Relaxed surfaces of CTa2S2In2 (R-3m)

Miller indices refer to the conventional cell with roughly a = 3.3 Å, c = 42.1 Å. A slab's termination, or an adsorbate's site, needn't be the most stable one. Unless it was free, the lattice is the bulk crystal's, which may come from another functional.

A (0001) slab (1 C, 2 In, 2 S and 2 Ta atoms), relaxed in r2SCAN+rVV10 with the first 2 atoms held:
7
Lattice="3.2919 0 0 -1.6459 2.8508 0 0 0 26.1022" pbc="T T F"
Ta 0 0 11.367
S 1.646 0.95 12.987
S 0 0 7.436
Ta 1.646 0.95 9.035
C 0 1.901 10.202
In 1.646 0.95 15.819
In 0 1.901 18.621
